Relaxed structures from a DFT study of interstitial N at the perfect 60° dislocation in Si (Fd-3m)

They can include metastable forms and reference structures, such as a clean host or a free molecule. Learned potentials proposed many of the starting structures, and made any amorphous part.

The defect in the dipole's cell (NSi576, charge -1), relaxed in r2SCAN:
577
Lattice="18.2425 -18.9558 -1.0481 21.6862 18.9558 0.6063 0 0 15.3992" pbc="T T T"
Si 23.919 -0.337 -0.274
Si 17.636 -2.756 -0.069
Si 19.826 -16.187 0.02
Si 22.111 -15.395 0.029
Si 20.069 -6.702 0.045
Si 22.284 -5.894 0.042
Si 15.487 -3.596 0.003
Si 22.146 -3.522 -0.05
Si 24.363 -2.685 -0.031
Si 15.474 -15.423 0.07
Si 15.633 -13.074 0.138
Si 22.275 -13.026 0.074
Si 24.548 -12.266 0.112
Si 17.841 -12.239 0.091
Si 17.895 -9.879 0.106
Si 24.6 -9.87 0.108
Si 20.109 -9.069 0.081
Si 13.504 -6.835 0.146
Si 26.866 -6.65 0.125
Si 15.646 -5.948 0.086
Si 11.303 -3.184 0.141
Si 13.538 -9.153 0.177
Si 26.855 -9.077 0.166
Si 29.148 -5.856 0.237
Si 29.213 -3.457 0.233
Si 11.34 -9.891 0.343
Si 10.895 -0.936 0.329
Si 31.611 -2.681 0.409
Si 9.133 -6.149 0.48
Si 38.816 -0.406 0.536
Si 6.919 -6.792 0.599
Si 9.149 -3.863 0.586
Si 32.412 -0.391 0.587
Si 34.628 0.393 0.571
Si 34.936 2.745 0.735
Si 4.995 -2.744 0.76
Si 30.805 3.826 0.901
Si 33.022 6.759 0.884
Si 5.436 -0.408 0.976
Si 7.711 0.309 1.041
Si 1.16 0.426 0.99
Si 30.809 6.113 1
Si 29.213 0.717 1.083
Si 8.398 2.618 1.135
Si 28.603 9.856 1.131
Si 28.69 2.997 1.192
Si 10.838 3.285 1.337
Si 10.84 5.738 1.294
Si 26.443 6.81 1.298
Si 13.094 9.044 1.319
Si 26.402 9.132 1.288
Si 24.303 13.082 1.347
Si 17.672 5.917 1.42
Si 24.272 6.003 1.385
Si 13.094 6.623 1.355
Si 19.879 6.725 1.414
Si 19.832 9.088 1.394
Si 15.346 9.859 1.373
Si 22.041 9.901 1.367
Si 15.398 12.253 1.379
Si 22.094 12.259 1.395
Si 17.666 13.04 1.416
Si 24.459 15.432 1.423
Si 15.619 2.724 1.481
Si 22.285 2.768 1.515
Si 17.824 3.551 1.494
Si 24.398 3.67 1.483
Si 17.832 15.413 1.465
Si 20.119 16.21 1.483
Si 27.229 -0.306 1.627
Si 16.116 0.388 1.648
Si 13.978 -0.459 1.667
Si 20.577 -0.396 1.684
Si 22.764 0.429 1.658
Si 18.775 -3.557 1.869
Si 25.561 -3.5 1.93
Si 14.381 -2.809 1.922
Si 20.962 -2.744 1.852
Si 16.514 -16.225 1.981
Si 18.752 -15.389 1.955
Si 18.926 -13.03 2.007
Si 21.166 -12.231 1.999
Si 21.222 -9.863 2.006
Si 16.799 -9.091 2.038
Si 23.46 -9.075 2.02
Si 16.748 -6.737 2.01
Si 23.429 -6.694 1.98
Si 18.934 -5.918 1.962
Si 25.664 -5.885 2.018
Si 12.37 -3.91 2.046
Si 27.805 -2.638 1.973
Si 14.577 -12.259 2.075
Si 14.615 -9.923 2.098
Si 27.978 -9.927 2.114
Si 12.438 -6.193 2.123
Si 30.264 -6.68 2.177
Si 10.238 -9.17 2.305
Si 32.543 -5.908 2.272
Si 32.689 -3.527 2.33
Si 10.233 -6.869 2.367
Si 35.02 -2.76 2.378
Si 31.257 0.664 2.357
Si 5.872 -5.967 2.55
Si 8.132 -2.954 2.548
Si 35.56 -0.431 2.507
Si 37.81 0.388 2.496
Si 5.945 -3.639 2.65
Si 33.963 3.613 2.691
Si 10.849 -0.903 2.774
Si 31.765 2.923 2.776
Si 34.058 5.943 2.784
Si 2.195 -0.383 2.916
Si 4.483 0.41 2.947
Si 8.572 -0.671 2.96
Si 4.952 2.748 3.002
Si 29.721 6.817 2.969
Si 29.699 9.121 3.032
Si 7.298 3.466 3.063
Si 7.418 5.858 3.094
Si 27.685 3.642 3.233
Si 27.569 5.989 3.175
Si 9.707 6.595 3.196
Si 11.978 9.863 3.241
Si 25.311 9.943 3.203
Si 12.145 2.62 3.316
Si 25.563 2.801 3.348
Si 14.283 5.871 3.3
Si 20.998 5.933 3.342
Si 16.514 6.694 3.332
Si 23.172 6.773 3.306
Si 16.482 9.073 3.306
Si 23.127 9.119 3.289
Si 18.715 9.876 3.318
Si 18.771 12.246 3.338
Si 25.348 12.27 3.251
Si 21.009 13.055 3.329
Si 18.979 2.754 3.44
Si 14.39 3.489 3.37
Si 21.154 3.571 3.418
Si 21.188 15.413 3.397
Si 23.434 16.238 3.376
Si 12.692 0.303 3.496
Si 17.236 -0.421 3.606
Si 23.946 -0.385 3.619
Si 19.402 0.409 3.583
Si 26.119 0.482 3.571
Si 15.498 -3.6 3.846
Si 22.122 -3.547 3.802
Si 17.646 -2.764 3.784
Si 24.339 -2.734 3.819
Si 19.813 -16.186 3.874
Si 15.466 -15.427 3.922
Si 22.099 -15.389 3.879
Si 22.268 -13.023 3.924
Si 17.838 -12.246 3.943
Si 20.103 -9.079 3.93
Si 20.058 -6.714 3.894
Si 15.647 -5.955 3.94
Si 22.271 -5.916 3.891
Si 11.227 -3.002 3.856
Si 15.628 -13.073 3.983
Si 24.543 -12.263 3.96
Si 17.89 -9.886 3.958
Si 24.594 -9.869 3.956
Si 26.851 -9.075 4.016
Si 13.519 -6.873 4.049
Si 26.848 -6.649 3.97
Si 29.103 -5.769 4.036
Si 29.096 -3.311 3.982
Si 13.546 -9.183 4.057
Si 11.34 -9.908 4.199
Si 31.53 -2.653 4.215
Si 9.142 -6.102 4.319
Si 32.111 -0.323 4.3
Si 6.928 -6.765 4.445
Si 9.142 -3.803 4.412
Si 38.817 -0.417 4.414
Si 34.439 0.404 4.387
Si 5.021 -2.746 4.624
Si 34.926 2.737 4.588
Si 33.017 6.739 4.745
Si 1.142 0.427 4.843
Si 30.811 3.773 4.778
Si 5.541 -0.421 4.867
Si 30.805 6.073 4.86
Si 7.885 0.288 4.979
Si 8.432 2.625 4.995
Si 28.606 9.88 4.981
Si 10.846 5.743 5.149
Si 26.436 6.837 5.062
Si 26.4 9.155 5.09
Si 28.707 2.98 5.246
Si 10.855 3.294 5.197
Si 24.295 5.955 5.198
Si 13.1 6.62 5.213
Si 13.099 9.037 5.181
Si 19.828 9.092 5.243
Si 15.351 9.848 5.233
Si 22.032 9.922 5.21
Si 15.409 12.236 5.247
Si 22.09 12.275 5.245
Si 24.307 13.085 5.198
Si 15.6 2.719 5.325
Si 22.3 2.762 5.337
Si 17.806 3.545 5.338
Si 24.451 3.594 5.263
Si 17.663 5.914 5.268
Si 19.87 6.725 5.259
Si 17.675 13.022 5.279
Si 17.85 15.387 5.345
Si 24.474 15.436 5.283
Si 20.127 16.199 5.344
Si 13.848 -0.506 5.487
Si 20.556 -0.408 5.519
Si 16.015 0.374 5.475
Si 22.719 0.418 5.488
Si 27.249 -0.316 5.601
Si 18.769 -3.568 5.725
Si 20.951 -2.755 5.704
Si 16.493 -16.226 5.84
Si 18.74 -15.396 5.812
Si 23.421 -6.7 5.833
Si 18.934 -5.927 5.815
Si 12.3 -3.742 5.809
Si 25.549 -3.501 5.786
Si 14.387 -2.813 5.761
Si 18.918 -13.036 5.863
Si 14.588 -12.278 5.935
Si 21.16 -12.236 5.853
Si 21.216 -9.868 5.859
Si 16.8 -9.094 5.891
Si 23.456 -9.08 5.873
Si 16.751 -6.74 5.862
Si 12.393 -6.067 5.939
Si 25.657 -5.886 5.873
Si 27.795 -2.634 5.855
Si 14.628 -9.952 5.96
Si 27.976 -9.918 5.961
Si 30.234 -6.615 5.994
Si 10.243 -9.151 6.148
Si 32.525 -5.88 6.105
Si 10.226 -6.848 6.207
Si 32.646 -3.493 6.151
Si 34.989 -2.751 6.218
Si 35.449 -0.412 6.331
Si 37.742 0.392 6.332
Si 31.366 0.635 6.303
Si 5.889 -5.96 6.406
Si 8.194 -2.953 6.421
Si 29.078 0.898 6.353
Si 5.99 -3.629 6.514
Si 33.991 3.615 6.56
Si 34.067 5.943 6.642
Si 31.802 2.926 6.66
Si 2.175 -0.384 6.752
Si 4.444 0.42 6.758
Si 4.95 2.752 6.842
Si 29.714 6.827 6.817
Si 8.776 -0.728 6.918
Si 7.298 3.481 6.902
Si 7.417 5.868 6.939
Si 29.707 9.132 6.876
Si 27.557 3.908 7.043
Si 27.492 6.189 7.006
Si 9.707 6.604 7.045
Si 25.321 9.932 7.039
Si 23.17 6.782 7.101
Si 23.129 9.126 7.111
Si 11.966 9.901 7.073
Si 25.363 12.264 7.094
Si 12.149 2.588 7.175
Si 25.544 2.811 7.193
Si 14.39 3.472 7.227
Si 21.15 3.568 7.24
Si 14.286 5.854 7.153
Si 20.999 5.932 7.177
Si 16.514 6.685 7.187
Si 16.484 9.065 7.164
Si 18.716 9.872 7.175
Si 18.773 12.241 7.203
Si 21.009 13.05 7.188
Si 23.424 16.235 7.224
Si 18.975 2.753 7.273
Si 21.184 15.407 7.26
Si 17.219 -0.421 7.423
Si 12.758 0.275 7.418
Si 19.389 0.406 7.412
Si 25.941 0.446 7.418
Si 23.806 -0.395 7.462
Si 17.638 -2.76 7.633
Si 19.821 -16.191 7.722
Si 22.107 -15.397 7.728
Si 20.051 -6.72 7.748
Si 22.262 -5.921 7.745
Si 15.488 -3.598 7.705
Si 22.11 -3.554 7.655
Si 24.316 -2.731 7.67
Si 15.455 -15.438 7.795
Si 22.272 -13.028 7.775
Si 17.829 -12.25 7.798
Si 24.546 -12.267 7.812
Si 17.885 -9.891 7.811
Si 24.594 -9.872 7.808
Si 20.097 -9.083 7.783
Si 13.504 -6.836 7.846
Si 26.845 -6.647 7.822
Si 15.646 -5.951 7.787
Si 11.306 -3.183 7.842
Si 15.621 -13.087 7.85
Si 13.539 -9.155 7.879
Si 26.851 -9.074 7.867
Si 29.098 -5.763 7.896
Si 29.091 -3.302 7.859
Si 11.34 -9.89 8.046
Si 10.9 -0.935 8.029
Si 31.532 -2.658 8.073
Si 9.134 -6.146 8.183
Si 6.921 -6.79 8.303
Si 9.151 -3.86 8.288
Si 32.176 -0.355 8.258
Si 38.78 -0.404 8.26
Si 34.467 0.385 8.311
Si 4.999 -2.746 8.458
Si 34.912 2.724 8.468
Si 30.803 3.798 8.644
Si 33.02 6.759 8.592
Si 5.443 -0.41 8.675
Si 7.717 0.309 8.74
Si 1.139 0.423 8.694
Si 30.812 6.094 8.71
Si 28.976 0.962 8.783
Si 8.4 2.619 8.833
Si 28.602 9.858 8.837
Si 28.602 3.215 8.961
Si 10.84 3.285 9.037
Si 24.362 3.692 9.028
Si 10.84 5.739 8.992
Si 24.248 6.022 9.021
Si 13.096 6.621 9.05
Si 26.397 6.882 8.952
Si 13.095 9.042 9.007
Si 26.382 9.184 8.965
Si 24.309 13.072 9.042
Si 17.675 5.913 9.118
Si 19.883 6.721 9.106
Si 19.836 9.084 9.092
Si 15.345 9.862 9.077
Si 22.045 9.899 9.058
Si 15.394 12.259 9.09
Si 22.098 12.255 9.094
Si 17.663 13.043 9.13
Si 24.465 15.424 9.122
Si 15.621 2.72 9.18
Si 22.259 2.771 9.177
Si 17.825 3.548 9.189
Si 17.821 15.418 9.204
Si 20.111 16.21 9.194
Si 16.12 0.385 9.346
Si 13.982 -0.46 9.367
Si 20.518 -0.405 9.385
Si 27.142 -0.281 9.376
Si 22.679 0.426 9.363
Si 18.773 -3.563 9.578
Si 25.547 -3.487 9.633
Si 14.383 -2.81 9.624
Si 20.959 -2.747 9.563
Si 16.512 -16.232 9.695
Si 18.749 -15.394 9.656
Si 18.925 -13.033 9.71
Si 21.164 -12.233 9.7
Si 21.22 -9.864 9.707
Si 16.789 -9.1 9.742
Si 23.458 -9.075 9.723
Si 16.742 -6.746 9.714
Si 23.424 -6.692 9.683
Si 18.929 -5.924 9.668
Si 25.656 -5.88 9.722
Si 12.372 -3.911 9.747
Si 27.778 -2.609 9.728
Si 14.554 -12.275 9.784
Si 14.602 -9.937 9.802
Si 27.975 -9.926 9.81
Si 30.245 -6.662 9.825
Si 12.44 -6.193 9.824
Si 10.238 -9.166 10.007
Si 32.522 -5.875 9.963
Si 32.639 -3.481 10.015
Si 30.985 0.637 10.044
Si 10.236 -6.866 10.069
Si 34.976 -2.706 10.09
Si 8.133 -2.952 10.248
Si 37.72 0.389 10.197
Si 5.872 -5.964 10.25
Si 35.421 -0.358 10.296
Si 5.946 -3.637 10.35
Si 33.927 3.573 10.432
Si 10.854 -0.902 10.474
Si 31.719 2.821 10.525
Si 34.03 5.906 10.489
Si 2.195 -0.389 10.609
Si 4.484 0.408 10.642
Si 8.576 -0.67 10.66
Si 4.952 2.746 10.7
Si 29.713 6.814 10.675
Si 29.706 9.119 10.737
Si 7.298 3.465 10.761
Si 7.418 5.856 10.794
Si 25.432 2.975 10.94
Si 27.528 3.888 10.908
Si 27.499 6.174 10.861
Si 9.707 6.595 10.894
Si 11.973 9.874 10.91
Si 25.309 9.945 10.912
Si 12.149 2.621 11.016
Si 14.288 5.87 10.996
Si 20.996 5.935 11.037
Si 16.52 6.692 11.032
Si 23.173 6.765 10.983
Si 16.485 9.071 11.006
Si 23.129 9.112 10.979
Si 18.721 9.871 11.019
Si 18.775 12.24 11.042
Si 25.348 12.27 10.956
Si 21.015 13.046 11.031
Si 25.915 0.7 11.118
Si 18.981 2.753 11.136
Si 14.396 3.489 11.071
Si 21.156 3.577 11.105
Si 21.19 15.406 11.099
Si 23.437 16.229 11.075
Si 12.697 0.304 11.196
Si 17.224 -0.426 11.316
Si 23.866 -0.345 11.316
Si 19.384 0.407 11.296
Si 15.492 -3.611 11.549
Si 22.155 -3.518 11.517
Si 17.64 -2.77 11.489
Si 24.379 -2.678 11.538
Si 19.819 -16.189 11.568
Si 15.486 -15.383 11.622
Si 22.1 -15.392 11.576
Si 22.267 -13.027 11.623
Si 17.851 -12.224 11.643
Si 20.115 -9.062 11.631
Si 20.073 -6.697 11.598
Si 15.633 -5.971 11.642
Si 22.288 -5.891 11.597
Si 11.228 -3.001 11.556
Si 15.648 -13.048 11.684
Si 24.538 -12.271 11.66
Si 17.903 -9.869 11.658
Si 24.585 -9.882 11.657
Si 26.835 -9.099 11.718
Si 26.823 -6.687 11.668
Si 29.074 -5.889 11.715
Si 29.079 -3.506 11.678
Si 13.514 -9.219 11.758
Si 13.503 -6.9 11.751
Si 11.302 -9.968 11.897
Si 31.399 -2.764 11.911
Si 9.142 -6.098 12.02
Si 6.928 -6.759 12.145
Si 9.143 -3.8 12.113
Si 30.925 -0.479 12.149
Si 38.807 -0.412 12.085
Si 34.234 0.518 12.16
Si 5.021 -2.746 12.323
Si 34.986 2.732 12.297
Si 32.943 6.66 12.442
Si 1.135 0.427 12.525
Si 30.624 3.572 12.488
Si 5.541 -0.421 12.563
Si 30.72 5.926 12.556
Si 7.885 0.288 12.677
Si 8.433 2.625 12.694
Si 28.604 9.888 12.68
Si 28.388 2.918 12.82
Si 10.848 5.744 12.846
Si 26.419 6.874 12.816
Si 26.392 9.182 12.821
Si 10.856 3.294 12.895
Si 24.275 5.992 12.907
Si 13.1 6.625 12.903
Si 13.096 9.046 12.861
Si 19.833 9.085 12.945
Si 15.348 9.857 12.923
Si 22.043 9.901 12.916
Si 15.401 12.249 12.932
Si 22.096 12.259 12.947
Si 24.311 13.075 12.907
Si 27.215 0.83 13.023
Si 15.609 2.723 13.029
Si 22.284 2.788 13.043
Si 17.82 3.545 13.044
Si 24.417 3.649 12.965
Si 17.67 5.912 12.97
Si 19.879 6.72 12.964
Si 17.669 13.031 12.97
Si 17.833 15.398 13.029
Si 24.476 15.428 12.985
Si 20.117 16.202 13.033
Si 13.847 -0.506 13.191
Si 20.553 -0.397 13.235
Si 16.013 0.376 13.184
Si 22.707 0.449 13.207
Si 18.777 -3.562 13.426
Si 20.96 -2.741 13.408
Si 16.516 -16.221 13.523
Si 18.755 -15.389 13.507
Si 23.462 -6.656 13.535
Si 18.938 -5.92 13.515
Si 12.298 -3.745 13.509
Si 25.66 -3.391 13.511
Si 14.384 -2.814 13.46
Si 28.912 -0.597 13.465
Si 18.932 -13.026 13.557
Si 14.575 -12.28 13.627
Si 21.173 -12.222 13.552
Si 21.234 -9.847 13.558
Si 16.797 -9.093 13.588
Si 23.477 -9.052 13.574
Si 16.752 -6.738 13.562
Si 12.389 -6.071 13.638
Si 25.708 -5.819 13.574
Si 14.623 -9.955 13.658
Si 27.977 -9.926 13.66
Si 30.245 -6.654 13.691
Si 28.049 -2.778 13.663
Si 10.238 -9.16 13.843
Si 32.528 -5.874 13.796
Si 32.655 -3.479 13.834
Si 10.225 -6.855 13.904
Si 34.995 -2.705 13.895
Si 35.486 -0.357 13.933
Si 37.769 0.392 14.016
Si 5.887 -5.957 14.107
Si 8.191 -2.952 14.122
Si 5.987 -3.627 14.215
Si 31.3 0.586 14.244
Si 33.965 3.6 14.223
Si 34.052 5.924 14.336
Si 2.172 -0.382 14.437
Si 31.763 2.886 14.353
Si 4.442 0.419 14.452
Si 4.95 2.751 14.54
Si 29.713 6.822 14.501
Si 8.771 -0.727 14.618
Si 7.298 3.479 14.601
Si 7.417 5.865 14.638
Si 29.704 9.127 14.565
Si 27.517 6.147 14.727
Si 9.707 6.598 14.744
Si 27.553 3.859 14.776
Si 23.183 6.765 14.845
Si 23.135 9.113 14.833
Si 11.974 9.88 14.771
Si 25.325 9.925 14.777
Si 25.363 12.261 14.814
N 29.66 0.207 14.86
Si 12.149 2.589 14.875
Si 14.39 3.479 14.925
Si 14.283 5.863 14.851
Si 21.005 5.935 14.894
Si 16.514 6.688 14.884
Si 16.482 9.067 14.856
Si 18.716 9.87 14.87
Si 18.771 12.238 14.89
Si 21.009 13.045 14.882
Si 21.182 15.405 14.945
Si 23.421 16.237 14.918
Si 18.99 2.757 14.988
Si 25.47 2.937 14.966
Si 21.169 3.575 14.968
Si 17.225 -0.415 15.132
Si 12.753 0.275 15.119
Si 19.399 0.411 15.129
Si 26.023 0.649 15.083
